Relaxed surfaces of In9As8Te2Cs (I-4m2)

Miller indices refer to the conventional cell with roughly a = 4.4 Å, c = 65.1 Å. A slab's termination, or an adsorbate's site, needn't be the most stable one. Unless it was free, the lattice is the bulk crystal's, which may come from another functional.

A (001) slab (8 As, 1 Cs, 9 In and 2 Te atoms), relaxed in r2SCAN with the first 14 atoms held:
20
Lattice="4.3519 0 0 0 4.3519 0 0 0 46.5119" pbc="T T F"
In 2.176 2.176 12.98
As 2.176 0 14.494
In 0 0 16.008
As 0 2.176 17.521
In 2.176 2.176 19.034
As 2.176 0 20.548
In 0 0 22.061
As 0 2.176 23.574
In 2.176 2.176 25.087
As 2.176 0 26.601
In 0 0 28.114
As 0 2.176 29.628
In 2.176 2.176 31.142
As 2.176 0 32.656
Te 2.176 0 8.196
In 0 0 9.937
As 0 2.176 11.482
In 0 0 34.141
Te 0 2.176 35.984
Cs 2.176 0 38.073
